Relaxed structures from a DFT study of these cases:
- bis(cyclopentadienyl)dimethylhafnium adsorbed on amorphous Ta2O5 with 4.7 OH per nm²
- the reaction O-H* + HfCp2Me2 → O-Hf(C5H5)2Me* + CH4 (HfCp2Me2 = bis(cyclopentadienyl)dimethylhafnium) on amorphous Ta2O5 with 4.7 OH per nm²
- the reaction HfCp2Me2 → Hf(C5H5)2Me* + Me* (HfCp2Me2 = bis(cyclopentadienyl)dimethylhafnium) on amorphous Ta2O5 with 4.7 OH per nm²
- the reaction O-H* + HfCp2Me2 → O-Hf(C5H5)Me2* + CpH (HfCp2Me2 = bis(cyclopentadienyl)dimethylhafnium) on amorphous Ta2O5 with 4.7 OH per nm²

They can include metastable forms and reference structures, such as a clean host or a free molecule. Learned potentials proposed many of the starting structures, and made any amorphous part.

A slab (C7H22HfO66Ta24), relaxed in r2SCAN+rVV10 with the first 49 atoms held:
120
Lattice="11.1278 0 0 -0.443 11.4116 0 0 0 32.5" pbc="T T F"
H 3.724 9.519 6
H 2.882 7.387 6.176
O 2.842 9.295 6.318
O 2.924 6.495 6.567
H 0.595 9.244 6.573
H 1.854 0.684 7.546
O 0.745 9.534 7.479
H 6.773 5.905 7.679
O 9.882 7.999 7.74
O 7.698 6.181 7.752
O 4.599 10.292 7.785
O 2.536 0.328 8.125
O 4.84 5.154 8.054
Ta 2.679 9.712 8.248
Ta 3.183 6.081 8.387
O 7.596 0.341 8.471
O 9.711 10.951 8.577
H 5.228 4.592 8.747
O 1.61 5.16 8.701
O 10.525 2.332 8.774
O 10.202 5.142 8.752
Ta 9.133 6.652 8.841
O 3.209 7.957 8.753
Ta 5.841 0.005 9.033
O 1.934 2.64 8.963
Ta 10.502 9.309 9.037
O 4.866 1.625 9.154
Ta 9.224 1.087 9.33
Ta 0.372 3.85 9.551
O 7.918 2.576 9.663
O 1.227 9.526 9.707
Ta 3.028 1.444 9.814
O 8.508 8.423 9.819
O 3.427 10.754 9.916
O -0.254 7.551 10.128
O 3.652 5.792 10.381
O 8.093 5.994 10.474
O 5.946 4.169 10.618
O 5.814 10.594 10.649
Ta 7.89 4.029 10.814
O 9.86 3.814 10.904
O 9.649 0.663 11.041
O 5.704 8.032 10.97
O 10.435 9.963 11.014
O 1.763 1.004 11.234
O 3.557 2.826 11.165
O 1.224 3.877 11.188
Ta 7.494 7.897 11.373
O 2.809 8.551 11.393
Ta 0.817 8.414 11.55
Ta 4.324 4.609 11.552
Ta 4.371 9.531 11.61
Ta -0.201 11.4 12.213
O 1.252 6.735 12.387
O 7.726 9.4 12.469
O 3.766 11.231 12.505
O -0.053 2.024 12.551
O 7.999 3.511 12.585
Ta 1.94 2.722 12.711
O 1.009 9.987 12.709
O 10.259 8.092 12.761
O 2.908 4.62 12.934
O 5.384 5.476 12.907
Ta 10.035 3.587 12.965
O 9.955 5.434 12.977
O 7.709 6.831 13.006
O 4.836 9.048 13.355
O 3.543 2.33 13.709
O 9.717 11.102 13.698
O 1.625 0.886 13.758
O 0.766 3.924 13.815
Ta 1.739 5.84 14.033
Ta 3.475 0.398 14.082
Ta 9.664 6.992 14.096
Ta 8.224 10.138 14.172
O 6.708 11.276 14.233
Ta 6.488 5.959 14.339
O 2.931 7.302 14.28
O 9.39 3.153 14.735
O 0.159 6.565 14.963
O 8.681 8.469 14.972
O 2.883 10.116 15.003
O 8.347 5.675 15.145
Ta 4 8.579 15.134
O 5.626 7.269 15.211
O 4.834 0.842 15.438
O 6.274 4.359 15.382
H 3.26 4.461 15.678
O 2.531 5.09 15.663
Ta 8.046 3.777 15.89
Ta 6.528 0.336 16.029
H 0.724 3.051 15.984
O 7.35 2.036 16.236
O 5.37 9.775 16.213
O 8.049 10.768 16.158
H 10.086 1.234 16.882
O 3.476 7.921 16.854
H 8.311 10.198 16.886
C 0.685 2.642 16.984
H 3.116 7.034 16.981
H 5.445 9.468 17.125
C 10.871 1.698 17.464
O 8.737 4.155 17.567
H 0.682 6.032 17.557
O 6.455 0.092 17.962
H 2.352 3.701 18.001
C 1.545 2.988 18.055
H 6.819 0.76 18.546
Hf 10.405 3.865 18.617
C 0.301 5.804 18.559
C 0.016 1.472 18.835
H 10.692 6.579 18.816
C 1.131 2.264 19.197
H 1.137 5.902 19.259
H 10.596 0.818 19.496
H 1.568 2.322 20.182
C 9.694 3.733 20.696
H 9.069 2.86 20.91
H 9.079 4.625 20.881
H 10.502 3.736 21.435

A slab (C12H28HfO66Ta24), relaxed in r2SCAN+rVV10 with the first 49 atoms held:
131
Lattice="11.1278 0 0 -0.443 11.4116 0 0 0 32.5" pbc="T T F"
H 3.724 9.519 6
H 2.882 7.387 6.176
O 2.842 9.295 6.318
O 2.924 6.495 6.567
H 0.595 9.244 6.573
H 1.854 0.684 7.546
O 0.745 9.534 7.479
H 6.773 5.905 7.679
O 9.882 7.999 7.74
O 7.698 6.181 7.752
O 4.599 10.292 7.785
O 2.536 0.328 8.125
O 4.84 5.154 8.054
Ta 2.679 9.712 8.248
Ta 3.183 6.081 8.387
O 7.596 0.341 8.471
O 9.711 10.951 8.577
H 5.228 4.592 8.747
O 1.61 5.16 8.701
O 10.525 2.332 8.774
O 10.202 5.142 8.752
Ta 9.133 6.652 8.841
O 3.209 7.957 8.753
Ta 5.841 0.005 9.033
O 1.934 2.64 8.963
Ta 10.502 9.309 9.037
O 4.866 1.625 9.154
Ta 9.224 1.087 9.33
Ta 0.372 3.85 9.551
O 7.918 2.576 9.663
O 1.227 9.526 9.707
Ta 3.028 1.444 9.814
O 8.508 8.423 9.819
O 3.427 10.754 9.916
O -0.254 7.551 10.128
O 3.652 5.792 10.381
O 8.093 5.994 10.474
O 5.946 4.169 10.618
O 5.814 10.594 10.649
Ta 7.89 4.029 10.814
O 9.86 3.814 10.904
O 9.649 0.663 11.041
O 5.704 8.032 10.97
O 10.435 9.963 11.014
O 1.763 1.004 11.234
O 3.557 2.826 11.165
O 1.224 3.877 11.188
Ta 7.494 7.897 11.373
O 2.809 8.551 11.393
Ta 4.321 4.614 11.556
Ta 0.811 8.415 11.556
Ta 4.376 9.517 11.599
Ta -0.209 11.396 12.217
O 1.234 6.787 12.456
O 7.703 9.405 12.464
O 3.769 11.209 12.5
O -0.037 2.024 12.563
O 8.009 3.503 12.585
Ta 1.96 2.709 12.711
O 10.185 8.087 12.706
O 0.986 9.975 12.731
O 5.367 5.516 12.888
Ta 10.033 3.581 12.967
O 2.91 4.592 12.951
O 9.97 5.418 13.014
O 7.686 6.814 13
O 4.846 9.024 13.337
O 3.575 2.283 13.68
O 9.693 11.112 13.686
O 1.634 0.865 13.773
O 0.788 3.898 13.851
Ta 3.485 0.366 14.077
Ta 1.696 5.782 14.061
Ta 9.634 7.025 14.086
O 3.044 7.15 14.24
Ta 8.184 10.168 14.163
O 6.683 11.306 14.223
Ta 6.481 5.944 14.328
O 9.386 3.15 14.743
O 0.123 6.676 14.938
O 8.635 8.486 14.958
O 2.894 10.052 14.972
Ta 3.994 8.5 15.087
O 6.287 4.269 15.245
O 8.321 5.679 15.169
O 5.632 7.217 15.284
O 4.818 0.781 15.471
O 2.285 5.243 15.796
H 0.353 1.593 15.907
Ta 8.017 3.752 15.867
Ta 6.53 0.33 16.066
O 5.437 9.693 16.085
H 0.735 10.456 16.094
O 7.978 10.767 16.15
O 7.357 2.033 16.289
H 2.902 2.665 16.532
H 2.686 5.823 16.457
H 6.089 9.111 16.493
C 0.098 0.901 16.696
O 3.35 7.918 16.815
C 0.078 10.968 16.784
H 8.553 10.57 16.904
C 2.748 2.676 17.602
O 8.628 4.234 17.594
H 3.244 8.498 17.579
H 3.124 10.61 17.616
C 10.391 1.173 17.81
H 0.821 3.764 17.792
H 8.858 5.129 17.857
C 10.627 10.402 17.947
O 6.321 0.126 17.964
H 9.903 2.11 18.033
C 1.656 3.279 18.273
H -0.337 9.398 18.308
H 4.572 1.668 18.391
H 5.355 10.844 18.377
C 3.64 2.178 18.581
C 2.643 10.611 18.6
C 9.84 11.398 18.576
Hf 1.527 0.825 18.748
H 2.166 9.638 18.769
H 3.405 10.762 19.373
H 9.28 11.285 19.491
C 1.862 3.133 19.662
C 3.09 2.453 19.851
H 1.194 3.462 20.444
H 3.518 2.177 20.802
C 0.981 0.38 20.877
H 0.192 10.757 20.979
H 0.186 1.02 21.278
H 1.847 0.507 21.535
